Relaxed structures: amorphous SiO2/HfO2 with an oxide layer of 50% Ba and 50% Ti

Each slab has the added oxide between SiO2 below and HfO2 above. Learned potentials melted, quenched and relaxed it. DFT then relaxed only its middle, for up to 12 steps.

A slab (Ba4Hf24O108Si24Ti4), relaxed in r2SCAN:
164
Lattice="10.5 0 0 0 10.5 0 0 0 29" pbc="T T F"
O 0.8 4.905 5.077
O 2.121 7.28 5.061
O 0.813 2.128 5.423
O 10.127 7.461 5.432
O 3.674 9.359 5.367
O 4.831 1.484 5.471
O 3.021 3.514 5.538
Si 0.868 6.426 5.645
O 6.137 9.443 5.702
Si 1.425 3.586 5.826
O 0.05 10.174 5.835
Si 4.831 10.38 5.945
Si 3.241 7.932 6.033
Si 4.372 2.923 6.227
O 5.405 4.219 6.211
O 4.287 6.705 6.218
Si 9.913 8.779 6.386
O 6.742 6.724 6.454
Si 0.687 0.964 6.573
O 8.355 8.876 6.616
Si 6.857 8.357 6.698
Si 5.452 5.758 6.824
O 2.126 0.716 7.315
O 1.055 6.288 7.264
O 1.073 3.748 7.401
O 4.603 10.493 7.537
O 2.691 8.242 7.551
O 10.264 1.556 7.796
O 4.023 2.496 7.77
O 0.096 8.623 7.848
Si 3.498 0.993 8.168
Si 1.317 7.613 8.154
O 6.269 8.581 8.184
O 5.309 5.519 8.431
Si 0.381 2.865 8.556
O 9.765 3.77 9.27
O 3.433 0.651 9.745
O 7.597 4.925 9.66
O 1.356 7.192 9.661
O 1.283 2.315 9.799
Si 6.206 5.704 9.823
Si 6.438 8.73 9.755
O 7.637 9.771 9.977
O 6.64 7.21 10.25
Si 8.838 4.295 10.482
O 5.089 9.219 10.514
Si 3.798 10.071 10.882
O 9.765 0.945 11.037
Si 2.09 7.474 11.041
Ti 7.791 0.689 11.142
O 5.449 5.135 11.145
O 2.569 9.01 11.097
Si 0.615 1.842 11.219
O 3.274 6.446 11.213
O 8.268 3.112 11.426
O 9.629 5.41 11.406
O 6.146 1.23 11.451
O 1.643 0.824 11.991
O 0.905 7.25 12.108
O 0.304 3.035 12.228
Si 4.313 5.679 12.171
O 4.002 0.224 12.419
O 7.754 10.122 12.619
Si 10.48 5.981 12.661
Ba 10.22 9.463 12.763
O 3.7 4.412 12.924
Ti 9.072 2.703 13.16
Si 2.64 0.74 13.273
O 4.885 6.747 13.273
Hf 6.006 0.461 13.392
O 1.079 5.184 13.51
O 7.501 1.927 13.608
O 9.453 6.779 13.65
O 2.872 2.136 14.008
O 10.098 1.225 14.076
Ti 2.294 3.989 14.197
O 8.918 4.112 14.239
O 5.712 9.089 14.29
O 2.239 10.062 14.28
Ba 6.062 3.983 14.637
Si 4.976 7.708 14.613
O 5.477 1.333 15.077
Si 9.597 7.137 15.247
O 0.073 8.447 15.244
O 0.909 3.164 15.438
O 3.505 7.885 15.375
Si 0.094 1.759 15.512
O 3.288 4.663 15.524
O 5.59 6.721 15.769
O 8.186 7.573 15.848
Hf 1.829 8.983 16.019
O 10.233 5.875 16.059
Ti 9.319 4.111 16.152
O 9.219 2.185 16.304
O 0.866 0.604 16.37
Ba 7.804 10.208 16.374
O 7.734 4.749 16.594
Ba 3.559 1.743 16.742
Hf 3.675 6.208 16.957
O 1.762 7.186 17.022
Hf 7.079 6.623 17.358
O 5.359 5.138 17.587
O 6.479 8.556 17.76
O 10.02 4.162 17.92
O 2.29 9.717 17.889
O 9.738 9.493 17.989
O 2.405 4.945 18.101
Hf 0.548 5.945 18.137
Hf 0.516 0.507 18.513
O 9.062 6.798 18.465
O 3.959 7.429 18.646
O 1.801 2.023 18.805
O 4.491 2.881 18.882
O 9.463 1.538 19.172
Hf 5.758 4.381 19.399
O 6.491 6.476 19.378
Hf 2.665 3.604 19.616
O 0.884 7.29 19.609
Hf 9.505 8.398 19.611
Hf 2.563 8.544 19.565
Hf 9.499 3.37 19.703
Hf 5.882 8.353 19.651
O 7.718 4.144 20.029
O 0.727 4.453 20.144
O 7.703 9.258 20.13
O 0.759 9.805 20.141
O 4.243 9.543 20.176
O 4.122 4.944 20.288
O 2.484 3.234 21.807
O 5.981 3.236 21.809
O 9.483 3.23 21.811
O 2.483 8.482 21.823
O 5.982 8.483 21.823
O 9.482 8.479 21.822
O 2.484 0.508 22.01
O 5.986 0.508 22.013
O 9.484 0.503 22.015
O 2.483 5.76 22.008
O 5.989 5.76 22.013
O 9.486 5.758 22.009
Hf 0.734 4.645 22.293
Hf 4.235 4.648 22.293
Hf 7.736 4.646 22.296
Hf 0.735 9.894 22.306
Hf 4.234 9.895 22.306
Hf 7.733 9.893 22.308
Hf 2.485 1.984 23.392
Hf 5.985 1.984 23.394
Hf 9.485 1.979 23.395
Hf 2.485 7.227 23.402
Hf 5.986 7.229 23.404
Hf 9.486 7.226 23.402
O 0.735 0.836 23.825
O 4.235 0.837 23.823
O 7.735 0.835 23.828
O 0.737 3.274 23.764
O 4.231 3.276 23.764
O 7.73 3.273 23.766
O 0.734 6.08 23.824
O 4.234 6.081 23.822
O 7.74 6.08 23.827
O 0.735 8.521 23.778
O 4.233 8.521 23.778
O 7.73 8.52 23.78

A slab (Ba4Hf24O108Si24Ti4), relaxed in r2SCAN:
164
Lattice="10.5 0 0 0 10.5 0 0 0 29" pbc="T T F"
O 8.537 1.519 5.114
O 7.318 6.586 5.216
O 7.627 9.33 5.151
O 9.685 7.836 5.346
O 8.149 4.062 5.389
O 0.241 3.421 5.457
O 1.026 5.926 5.621
Si 7.677 0.293 5.845
Si 9.214 2.897 5.774
O 5.529 4.662 5.761
Si 8.112 7.9 5.781
O 2.837 4.144 6.008
Si 7.079 5.138 5.951
Si 0.442 7.311 6.199
O 6.146 0.677 6.279
Si 1.261 4.443 6.258
O 1.574 8.473 6.465
Si 4.309 4.074 6.687
O 4.557 2.524 6.999
O 8.451 0.153 7.263
O 9.367 2.627 7.371
O 7.882 7.853 7.402
O 7.405 5.312 7.543
Si 5.653 1.527 7.598
O 10.353 6.924 7.65
O 3.285 7.091 7.763
Si 2.449 8.462 7.849
O 0.984 4.418 7.878
Si 8.473 1.536 8.131
O 4.376 4.827 8.121
O 7.002 2.208 8.201
O 3.362 9.729 8.197
Si 7.291 6.694 8.391
O 5.745 7.101 8.539
Si 0.386 5.683 8.711
Si 4.351 6.326 8.697
O 5.161 0.771 8.933
O 1.491 8.363 9.166
Si 3.832 0.034 9.516
O 8.963 1.227 9.589
O 9.616 5.202 9.587
O 1.498 5.923 9.921
O 7.701 6.785 9.918
O 2.769 1.15 10.011
O 4.209 6.289 10.307
O 2.602 3.657 10.368
Si 0.776 8.493 10.605
O 0.342 10.074 10.556
Si 8.994 6.238 10.688
O 9.964 7.531 10.787
O 4.145 9.595 10.757
Si 9.691 0.605 10.874
Si 3.01 2.294 11.142
Si 1.968 4.926 11.13
O 10.04 1.978 11.649
Ba 6.808 2.061 11.579
O 8.483 10.352 11.652
O 4.434 2.324 11.803
Si 4.455 6.193 11.917
O 1.64 8.271 11.947
O 0.683 4.39 11.994
O 8.438 5.423 11.953
O 5.778 5.301 12.334
O 3.026 5.435 12.286
O 1.982 2.175 12.456
Si 0.503 2.871 12.598
Ti 4.029 9.34 12.604
O 4.558 7.567 12.722
Si 7.26 5.222 13.094
Si 8.629 10.3 13.3
O 5.22 10.357 13.276
O 10.229 10.154 13.582
O 7.383 3.737 13.709
Ti 0.885 8.742 13.687
O 7.902 1.129 13.782
O 10.031 7.342 13.764
O 7.917 8.922 13.774
O 2.622 9.73 13.839
O 10.453 2.95 14.088
O 7.492 6.412 14.151
Ba 3.994 2.583 14.499
Si 8.589 7.576 14.482
Ti 8.765 2.75 15.015
O 1.267 8.347 15.404
Ba 0.905 5.565 15.644
Ba 6.287 9.784 15.696
Ti 2.773 9.444 15.824
O 8.651 7.877 16.037
O 3.694 0.628 16.079
O 8.784 1.363 16.125
O 3.077 4.186 16.141
O 8.988 4.168 16.062
O 3.998 8.255 16.081
O 2.405 9.571 17.734
O 2.415 6.32 17.849
O 4.657 2.662 17.934
O 7.539 2.74 17.935
O 4.963 6.223 17.922
O 10.224 6.16 17.9
O 7.659 9.729 17.869
O 10.162 2.703 18.023
Hf 3.689 4.607 17.952
O 7.705 6.15 17.957
O 10.145 9.717 17.961
Hf 8.852 7.927 18.12
O 4.988 9.684 18.063
Hf 3.773 0.83 18.153
Hf 8.847 0.987 18.173
Hf 8.788 4.417 18.206
Hf 3.701 7.888 18.27
O 2.1 1.106 19.211
O 2.121 4.248 19.211
Hf 1.028 6.217 19.423
Hf 0.975 9.685 19.402
Hf 6.19 2.733 19.453
Hf 6.318 6.167 19.471
Hf 6.385 9.705 19.527
Hf 0.867 2.71 19.553
O 7.412 0.979 19.689
O 2.182 7.992 19.69
O 7.453 7.955 19.66
O 7.405 4.418 19.762
O 10.165 7.918 19.848
O 4.871 0.945 19.918
O 10.142 0.914 19.941
O 4.875 4.46 19.869
O 10.136 4.49 19.934
O 4.912 7.91 19.93
O 0.786 2.688 21.6
O 6.034 2.692 21.579
O 0.784 6.192 21.603
O 6.032 6.197 21.582
O 0.786 9.694 21.601
O 6.031 9.703 21.578
O 3.504 2.695 21.783
O 8.759 2.689 21.787
O 3.502 6.196 21.779
O 8.759 6.193 21.79
O 3.502 9.696 21.781
O 8.758 9.692 21.785
Hf 4.621 0.946 22.062
Hf 9.876 0.941 22.082
Hf 4.62 4.446 22.063
Hf 9.873 4.441 22.084
Hf 4.619 7.947 22.06
Hf 9.875 7.944 22.084
Hf 2.041 2.692 23.182
Hf 7.282 2.69 23.168
Hf 2.041 6.193 23.182
Hf 7.282 6.194 23.169
Hf 2.041 9.693 23.183
Hf 7.282 9.694 23.166
O 5.989 0.95 23.538
O 5.988 4.447 23.536
O 5.989 7.953 23.532
O 0.745 0.945 23.559
O 3.19 0.942 23.599
O 8.431 0.94 23.601
O 0.744 4.443 23.559
O 3.188 4.445 23.597
O 8.428 4.44 23.6
O 0.745 7.945 23.559
O 3.189 7.943 23.598
O 8.429 7.944 23.602

A slab (Ba4Hf24O108Si24Ti4), relaxed in r2SCAN:
164
Lattice="10.5 0 0 0 10.5 0 0 0 29" pbc="T T F"
O 0.289 7.352 5.102
O 8.168 8.371 5.101
O 5.524 9.154 5.232
O 7.539 0.433 5.26
O 8.546 5.795 5.31
O 2.95 8.216 5.307
O 7.878 3.098 5.636
Si 9.219 7.242 5.635
Si 7.068 9.426 5.702
O 3.415 0.221 5.963
O 9.895 1.526 6.029
O 10.325 4.081 6.007
Si 1.636 7.568 6.028
Si 4.06 9.236 5.961
Si 8.265 1.59 6.137
Si 8.732 4.411 6.128
O 1.94 2.366 6.155
Si 0.412 2.685 6.572
O 2.099 6.208 6.801
Si 2.875 1.327 7.006
O 1.203 8.597 7.218
O 9.375 7.399 7.252
O 7.112 9.356 7.334
O 4.313 8.902 7.513
O 7.849 1.303 7.716
O 4.19 2.051 7.652
O 8.316 4.594 7.672
Si 10.303 8.498 8.016
O 9.588 9.929 7.966
O 1.874 0.763 8.196
O 0.317 2.795 8.201
O 5.764 4.244 8.201
O 3.12 4.274 8.226
Si 2.657 5.803 8.276
Si 8.041 10.284 8.302
Si 4.426 3.384 8.555
O 3.954 6.67 8.732
Si 7.232 4.526 8.878
Si 4.192 8.246 8.966
Si 1.011 1.707 9.226
O 1.5 5.916 9.38
O 10.497 8.099 9.547
O 7.355 5.976 9.643
O 5.493 8.594 9.848
O 7.393 10.339 9.763
O 2.934 8.69 9.865
O 7.456 3.451 10.077
O 10.354 1.169 10.227
O 2.269 2.121 10.164
O 4.535 3.11 10.175
Si 0.579 6.816 10.34
O 4.758 0.553 10.41
Si 5.991 9.984 10.529
Si 3.754 1.806 10.777
O 9.833 5.92 10.789
Si 8.256 6.248 10.984
O 8.075 7.792 11.396
Si 2.55 8.593 11.442
O 1.444 7.387 11.584
Si 7.563 3.459 11.735
O 1.863 10.031 11.67
Si 9.815 1.185 11.792
O 8.82 2.444 12.007
O 7.795 5.113 12.074
O 6.493 9.784 12.053
O 9.139 10.222 12.108
O 3.371 1.663 12.339
Si 7.955 9.095 12.415
O 3.736 8.307 12.489
O 6.299 3.144 12.644
Ba 4.71 5.347 12.646
Si 2.094 0.714 12.757
O 0.624 1.414 12.772
O 2.744 4.397 13.635
O 8.024 8.546 13.887
O 2.528 10.449 14.095
Ti 3.767 8.683 14.445
O 8.92 1.125 14.943
Ba 10.344 9.323 14.912
O 4.669 7.169 14.982
O 2.315 8.005 15.133
Ba 6.488 1.929 15.254
Ti 2.607 3.974 15.289
O 3.507 2.276 15.454
Ba 7.332 6.881 15.739
O 4.384 9.89 15.775
Ti 2.841 0.706 15.95
O 0.917 3.435 16.018
O 1.676 5.685 16.035
O 1.072 0.756 16.142
O 4.117 4.824 16.188
Hf 9.897 2.062 16.284
Ti 3.19 6.656 16.315
O 8.397 3.515 16.39
O 8.917 8.517 16.804
O 3.276 8.075 17.576
O 9.277 0.696 17.744
O 3.246 0.529 17.797
Hf 1.032 4.637 17.815
O 6.307 8.294 17.796
O 6.326 0.349 17.852
O 6.16 3.089 17.87
O 6.411 5.593 17.95
O 9.698 5.685 17.865
O 2.882 5.749 18.121
Hf 4.662 9.514 18.112
Hf 7.987 9.556 18.13
Hf 8.026 4.233 18.228
O 2.576 3.267 18.335
Hf 4.523 4.301 18.332
O 10.222 3.13 18.383
Hf 6.276 1.692 19.434
O 0.987 8.063 19.375
Hf 2.912 1.613 19.463
Hf 9.7 1.558 19.515
Hf 9.872 6.896 19.505
Hf 6.351 6.955 19.472
Hf 2.752 7.173 19.513
O 8.194 8.089 19.536
O 7.998 2.806 19.644
O 4.591 8.159 19.712
O 4.585 2.828 19.774
O 4.59 0.287 19.893
O 1.077 0.8 19.893
O 1.015 5.502 19.879
O 4.685 5.572 19.926
O 8.05 0.275 19.956
O 8.071 5.569 19.959
O 2.828 1.49 21.599
O 6.324 1.487 21.597
O 9.827 1.485 21.597
O 2.82 6.739 21.593
O 6.327 6.736 21.595
O 9.829 6.735 21.595
O 2.825 4.212 21.788
O 6.327 4.21 21.789
O 9.827 4.207 21.784
O 2.827 9.464 21.79
O 6.326 9.46 21.787
O 9.827 9.46 21.786
Hf 1.077 0.08 22.08
Hf 4.577 0.081 22.081
Hf 8.077 0.078 22.079
Hf 1.075 5.33 22.077
Hf 4.576 5.328 22.076
Hf 8.078 5.327 22.078
Hf 2.826 2.745 23.181
Hf 6.326 2.743 23.18
Hf 9.827 2.743 23.179
Hf 2.825 7.992 23.177
Hf 6.326 7.993 23.177
Hf 9.827 7.992 23.178
O 8.076 1.451 23.549
O 4.572 6.703 23.544
O 8.078 6.701 23.547
O 1.077 1.452 23.553
O 4.577 1.453 23.554
O 1.074 3.894 23.606
O 4.576 3.894 23.607
O 8.078 3.893 23.607
O 1.076 6.701 23.551
O 1.075 9.143 23.607
O 4.577 9.143 23.607
O 8.075 9.142 23.606

A slab (Ba4Hf24O108Si24Ti4), relaxed in r2SCAN:
164
Lattice="10.5 0 0 0 10.5 0 0 0 29" pbc="T T F"
O 8.62 4.161 5.087
O 0.747 5.16 5.245
O 5.714 4.137 5.279
O 2.702 7.331 5.372
O 5.277 7.773 5.559
O 3.892 2.138 5.707
O 7.341 6.293 5.696
Si 7.195 4.681 5.757
Si 10.064 4.243 5.906
O 3.81 9.864 5.884
O 3.202 4.806 5.995
Si 2.022 5.938 5.962
Si 4.367 3.67 6.13
Si 3.845 8.242 6.127
O 0.061 2.708 6.256
O 7.486 8.92 6.345
Si 6.628 7.547 6.412
O 9.301 0.423 6.525
Si 3.911 0.792 6.665
Si 8.727 9.537 7.176
O 7.202 4.192 7.295
O 1.394 6.51 7.344
O 9.757 8.275 7.258
Si 9.943 1.676 7.38
O 9.688 4.899 7.358
O 2.667 0.768 7.675
O 5.21 1.019 7.661
O 4.679 3.568 7.719
O 3.847 7.892 7.731
O 6.277 7.185 7.979
Si 0.535 7.675 8.065
Si 8.517 4.153 8.215
O 8.979 2.593 8.331
O 1.433 8.998 8.309
O 0.371 0.977 8.511
Si 5.148 2.332 8.647
O 8.257 10.079 8.627
Si 1.675 0.043 8.712
Si 4.896 7.31 8.837
O 6.656 1.837 9.393
O 10.398 7.262 9.482
O 8.055 4.901 9.566
O 4.224 6.016 9.571
Si 7.671 0.576 9.829
O 5.134 8.423 9.947
O 4.267 2.49 9.981
O 2.346 0.15 10.149
O 1.652 5.754 10.522
O 8.929 0.984 10.795
O 6.897 10.015 10.8
Si 3.234 5.829 10.874
Si 0.356 6.656 10.897
O 7.333 7.24 10.864
Si 7.972 5.737 10.955
Si 6.334 8.547 11.023
O 9.553 5.779 11.383
Si 4.085 2.909 11.533
O 3.496 4.406 11.565
Si 2.288 0.406 11.735
O 3.47 7.069 11.857
O 0.752 0.577 12.132
O 7.222 4.877 12.098
O 0.673 7.626 12.113
O 3.083 1.788 12.159
Si 9.596 0.606 12.269
O 3.121 9.696 12.415
O 5.392 2.981 12.485
O 5.574 8.502 12.459
Si 3.946 8.327 12.749
O 9.23 9.615 12.807
O 9.224 1.745 13.312
Si 6.324 4.112 13.287
Ba 9.698 4.226 13.576
Ti 10.221 8.262 13.61
O 5.477 5.21 14.095
O 7.276 3.268 14.262
O 9.096 7.108 14.27
O 3.888 8.066 14.3
O 7.047 0.182 14.431
O 0.904 8.559 14.945
Ti 8.032 1.482 15.02
Ba 6.736 8.222 14.987
Ba 4.673 1.481 15.076
O 0.552 4.421 15.489
O 3.67 3.893 15.644
Hf 2.627 8.352 15.926
O 9.604 1.119 15.978
Ti 4.829 5.271 15.957
O 3.67 6.583 16.393
O 3.536 9.942 16.351
O 2.446 1.691 16.491
O 6.992 1.679 16.55
O 6.453 6.111 16.45
Hf 1.865 3.555 16.553
Ba 10.005 6.32 17.246
O 1.932 7.766 17.768
Hf 10.068 0.905 17.86
O 4.875 2.075 17.99
O 8.077 4.732 18.026
O 4.834 4.815 17.976
O 1.818 4.97 18.033
O 8.412 10.056 18.021
Hf 3.272 0.744 18.086
O 0.602 2.704 18.149
O 1.31 10.348 18.144
O 5.123 10.132 18.211
Ti 6.682 5.977 18.314
Hf 6.724 1 18.406
Hf 3.319 6.363 18.564
O 7.77 7.372 18.623
O 5.173 7.241 18.755
O 8.66 1.939 18.866
O 2.945 2.41 19.506
Hf 4.775 3.44 19.54
O 10.259 7.743 19.454
Hf 1.362 8.891 19.601
Hf 8.24 3.682 19.685
Hf 1.421 3.762 19.667
Hf 8.597 8.907 19.664
Hf 4.834 8.923 19.754
O 6.49 2.414 19.882
O 3.042 7.705 20.025
O 3.193 10.211 20.03
O 10.09 4.586 20.12
O 3.186 4.931 20.141
O 6.545 4.974 20.087
O 10.164 10.228 20.149
O 6.706 9.924 20.158
O 1.38 3.72 21.793
O 4.878 3.725 21.79
O 8.387 3.72 21.792
O 1.383 8.969 21.8
O 4.882 8.973 21.798
O 8.391 8.968 21.801
O 1.379 0.997 21.995
O 4.88 0.999 21.99
O 8.383 0.995 21.994
O 1.381 6.247 21.993
O 8.383 6.248 21.99
O 4.883 6.252 21.985
Hf 3.132 5.137 22.274
Hf 6.632 5.138 22.273
Hf 10.132 5.135 22.278
Hf 3.129 10.385 22.283
Hf 6.63 10.386 22.282
Hf 10.132 10.383 22.286
Hf 1.379 2.474 23.38
Hf 4.879 2.475 23.374
Hf 8.381 2.472 23.378
Hf 1.383 7.72 23.385
Hf 4.884 7.721 23.38
Hf 8.385 7.719 23.384
O 3.129 3.77 23.749
O 6.628 3.768 23.744
O 3.131 1.329 23.805
O 6.628 1.328 23.803
O 10.129 1.327 23.808
O 10.13 3.768 23.754
O 3.136 6.574 23.802
O 6.633 6.575 23.801
O 10.132 6.573 23.806
O 3.131 9.017 23.756
O 6.634 9.017 23.754
O 10.135 9.015 23.763

A slab (Ba4Hf24O108Si24Ti4), relaxed in r2SCAN:
164
Lattice="10.5 0 0 0 10.5 0 0 0 29" pbc="T T F"
O 6.755 5.609 5.144
O 3.919 6.022 5.134
O 9.316 6.219 5.151
O 10.026 8.776 5.15
O 8.464 3.611 5.318
O 1.366 6.71 5.316
O 8.96 0.891 5.533
Si 8.218 5.173 5.717
Si 10.4 7.28 5.718
O 2.693 2.35 5.831
Si 5.292 5.45 5.817
O 5.055 3.831 5.885
O 0.951 0.298 5.998
Si 9.948 10.167 6
Si 8.991 2.382 6.237
Si 2.692 6.386 6.168
O 4.995 1.237 6.525
Si 4.161 2.634 6.503
O 0.071 2.704 6.51
Si 1.38 1.749 6.596
O 3.12 7.67 7.062
O 5.299 9.043 7.136
O 5.401 6.365 7.184
O 2.547 5.173 7.261
O 8.339 5.241 7.336
O 10.437 7.407 7.349
O 9.418 9.768 7.499
O 8.08 2.36 7.591
Si 5.199 0.071 7.651
Si 4.609 7.704 7.719
O 3.86 3.095 8.025
O 1.715 1.569 8.16
Si 9.597 8.398 8.349
O 6.625 0.3 8.359
O 3.906 0.121 8.63
Si 3.162 4.442 8.589
O 8.208 7.57 8.618
Si 8.342 5.941 8.777
Si 7.465 1.565 8.896
O 4.925 7.558 9.328
O 4.349 5.086 9.427
O 9.686 5.429 9.514
O 1.853 4.526 9.557
O 6.976 5.641 9.607
O 0.125 8.448 9.62
Si 1.122 1.765 9.652
O 6.443 2.501 9.762
O 8.441 0.878 9.99
O 0.05 2.91 10.008
Si 5.447 6.102 9.998
O 0.442 0.377 10.063
Si 3.508 0.487 10.154
Si 0.366 4.526 10.26
O 2.543 1.765 10.459
Si 1.026 9.463 10.52
O 2.671 9.607 10.539
O 4.814 0.798 11.062
Si 5.85 2.133 11.259
Si 8.103 0.295 11.495
O 5.398 6.215 11.592
O 7.614 9.293 11.608
O 0.239 4.899 11.788
O 5.232 3.387 11.988
O 0.683 9.098 12.037
O 7.046 1.405 12.111
O 9.44 0.565 12.432
Ba 8.895 6.876 12.538
Ba 5.203 8.734 12.509
O 7.527 4.547 13.042
Ti 5.842 4.888 13.094
Si 10.436 9.984 13.179
Ba 9.759 3.131 13.416
O 6.324 6.806 13.882
O 0.943 0.503 13.984
O 9.659 8.915 14.035
O 1.823 7 14.205
O 3.449 9.507 14.489
O 4.904 4.338 14.644
O 9.939 5.557 14.882
O 1.88 4.396 14.977
Si 1.061 5.79 15.014
Ti 2.444 0.347 15.1
Si 6.134 7.218 15.446
O 3.22 1.895 15.658
O 6.563 8.74 15.741
O 8.645 3.277 15.778
O 4.514 6.999 15.77
Hf 2.773 7.895 15.785
Hf 3.573 3.828 15.988
Ba 8.941 9.589 16.226
O 7.064 6.124 16.32
Ti 8.767 4.829 16.397
O 1.809 9.732 16.408
O 1.31 6.52 16.454
O 4.924 3.825 17.704
O 2.522 4.684 17.766
O 10.107 4.892 17.765
O 7.694 0.829 17.945
O 10.449 0.483 18.006
O 2.581 7.77 17.985
O 5.193 0.804 18.128
O 7.605 4.354 18.052
O 0.005 7.903 18.143
O 5.319 7.892 18.222
O 7.798 7.948 18.152
Hf 6.523 2.513 18.375
Ti 1.359 6.077 18.36
Hf 6.679 6.245 18.432
Hf 1.193 9.489 18.428
Hf 6.516 9.626 18.525
Hf 3.761 4.254 19.449
O 2.813 2.511 19.514
Hf 9.253 0.938 19.562
Hf 9.254 4.293 19.587
Hf 3.899 7.791 19.597
O 2.838 9.746 19.558
Hf 3.939 0.948 19.695
Hf 9.186 7.865 19.668
O 7.985 2.593 19.756
O 2.708 6.077 19.796
O 5.254 5.96 19.908
O 8.068 6.102 19.87
O 8.057 9.681 19.867
O 5.349 2.636 20.044
O 0.132 6.033 19.995
O 10.441 2.647 20.052
O 0.085 9.556 20.142
O 5.314 9.587 20.128
O 4.163 0.837 21.727
O 9.413 0.842 21.725
O 4.167 4.338 21.728
O 9.416 4.343 21.726
O 4.169 7.843 21.73
O 9.42 7.835 21.728
O 1.438 0.837 21.921
O 6.688 0.838 21.924
O 1.442 4.338 21.923
O 6.692 4.339 21.922
O 1.447 7.837 21.921
O 6.694 7.836 21.923
Hf 0.324 2.588 22.208
Hf 5.574 2.588 22.211
Hf 0.326 6.088 22.212
Hf 5.577 6.087 22.212
Hf 0.327 9.585 22.208
Hf 5.575 9.586 22.212
Hf 2.909 0.836 23.31
Hf 8.158 0.838 23.309
Hf 2.909 4.335 23.311
Hf 8.161 4.338 23.311
Hf 2.913 7.836 23.313
Hf 8.163 7.836 23.312
O 1.76 2.585 23.737
O 4.201 2.587 23.68
O 7.011 2.589 23.738
O 9.451 2.59 23.677
O 1.763 6.088 23.741
O 4.204 6.085 23.681
O 7.014 6.087 23.74
O 9.455 6.087 23.683
O 1.762 9.585 23.737
O 4.204 9.588 23.685
O 7.013 9.586 23.738
O 9.453 9.589 23.676

A slab (Ba4Hf24O108Si24Ti4), relaxed in r2SCAN:
164
Lattice="10.5 0 0 0 10.5 0 0 0 29" pbc="T T F"
O 10.09 9.16 5.02
O 9.346 1.275 5.104
O 10.116 6.56 5.089
O 9.196 4.045 5.235
O 2.081 8.043 5.329
Si 0.441 7.893 5.601
O 7.469 5.895 5.77
Si 9.2 10.285 5.795
Si 9.087 5.543 5.88
O 4.703 9.292 5.919
O 7.614 9.796 5.892
Si 9.341 2.633 6.024
O 5.853 1.203 6.086
O 4.55 5.86 6.076
Si 3.198 8.731 6.401
Si 6.062 10.117 6.431
O 5.995 3.833 6.547
Si 6.083 5.442 6.543
O 0.166 2.857 6.927
Si 6.465 2.39 7.029
O 8.076 2.392 7.004
O 2.293 9.936 6.995
O 0.282 7.858 7.242
O 10.027 10.475 7.201
O 1.754 5.787 7.344
Si 3.392 6.002 7.277
O 9.614 5.577 7.457
O 3.493 7.612 7.554
Si 1.002 10.329 7.895
O 6.267 6.156 7.986
O 6.15 9.936 8.047
Si 0.398 6.431 8.053
O 3.85 4.76 8.247
O 1.461 1.271 8.476
O 6.029 2.026 8.547
Si 0.568 2.601 8.469
O 1.453 3.787 9.074
Si 6.277 0.562 9.226
O 1.008 9.413 9.207
O 9.735 2.319 9.339
Si 3.022 3.971 9.441
Si 6.324 6.401 9.559
O 0.559 6.623 9.673
O 3.604 2.519 9.848
O 7.768 0.523 9.896
O 7.891 6.421 9.931
O 5.691 7.811 10.13
O 5.051 0.371 10.259
Si 9.087 1.332 10.444
O 5.603 5.24 10.479
O 3.059 4.921 10.736
Si 1.115 9.988 10.704
Si 3.826 1.258 10.851
O 2.472 0.342 11.031
O 10.24 0.306 10.994
Si 0.622 7.045 11.322
Si 8.2 6.356 11.523
Si 4.376 5.305 11.575
O 1.195 8.617 11.567
O 8.665 2.224 11.68
O 9.546 7.186 11.765
Si 5.583 7.874 11.778
O 8.161 4.811 11.917
O 4.341 6.833 12.119
O 4.238 1.776 12.321
O 7.01 7.189 12.295
O 1.387 6.211 12.418
Si 8.142 3.384 12.678
O 5.345 9.147 12.671
O 4.53 4.32 12.833
O 6.645 2.822 13.019
Si 5.049 2.833 13.262
Ba 2.991 8.601 13.813
O 9.038 3.47 13.958
Ba 7.628 8.991 14.225
Ba 0.789 4.535 14.428
O 4.781 2.464 14.796
O 8.754 6.88 14.822
O 0.71 1.919 14.86
O 4.131 6.815 15.228
Ba 8.555 1.788 15.746
O 3.041 0.268 15.858
O 6.058 0.418 16.161
Ti 1.356 1.265 16.287
Ti 4.471 1.395 16.281
O 6.505 8.161 16.344
O 10.304 10.295 16.265
O 9.628 4.798 16.431
O 6.638 5.395 16.434
Ti 8.424 6.202 16.373
Ti 5.254 6.759 16.503
O 2.717 2.753 16.6
O 8.929 7.664 17.588
O 0.426 2.388 17.711
O 4.958 2.752 17.821
O 4.468 8.045 17.884
Hf 6.285 9.523 17.882
O 8.089 2.849 17.995
O 4.609 5.428 17.956
O 1.338 8.082 17.971
Hf 10.086 9.371 18.041
O 4.518 0.161 18.104
Hf 3.033 4.027 18.111
O 1.297 5.097 18.116
O 8.135 10.406 18.069
O 1.399 0.126 18.172
Hf 9.906 4.112 18.37
Hf 6.477 4.163 18.397
O 8.183 5.334 18.448
Hf 2.914 9.313 18.545
O 6.577 7.916 19.302
O 2.853 2.638 19.518
Hf 8.148 1.449 19.566
Hf 1.03 1.535 19.596
Hf 4.726 1.528 19.634
Hf 1.238 6.709 19.552
Hf 4.672 6.754 19.623
Hf 8.374 6.962 19.601
O 10.058 7.997 19.839
O 6.368 0.163 19.95
O 9.935 0.159 19.901
O 6.431 2.703 19.887
O 9.851 2.712 19.941
O 3.031 5.396 20.003
O 6.224 5.379 20.041
O 10.067 5.444 20.023
O 2.961 7.926 19.982
O 2.996 0.151 20.12
O 1.187 1.302 21.698
O 4.699 1.296 21.703
O 8.199 1.301 21.7
O 1.182 6.549 21.695
O 4.698 6.546 21.697
O 8.187 6.552 21.698
O 1.188 4.026 21.889
O 4.691 4.02 21.887
O 8.188 4.025 21.891
O 1.193 9.276 21.885
O 4.696 9.273 21.89
O 8.194 9.274 21.895
Hf 2.939 5.139 22.176
Hf 6.439 5.143 22.181
Hf 9.937 5.144 22.179
Hf 2.944 10.392 22.182
Hf 6.446 10.392 22.184
Hf 9.944 10.396 22.182
Hf 1.188 2.559 23.28
Hf 4.692 2.558 23.282
Hf 8.191 2.558 23.282
Hf 1.19 7.809 23.275
Hf 4.693 7.806 23.279
Hf 8.193 7.806 23.283
O 2.941 1.267 23.649
O 2.94 6.516 23.641
O 6.447 1.268 23.653
O 9.944 1.268 23.656
O 2.94 3.708 23.707
O 6.437 3.709 23.71
O 9.938 3.71 23.709
O 6.441 6.516 23.655
O 9.937 6.518 23.651
O 2.941 8.956 23.707
O 6.441 8.958 23.712
O 9.946 8.959 23.709
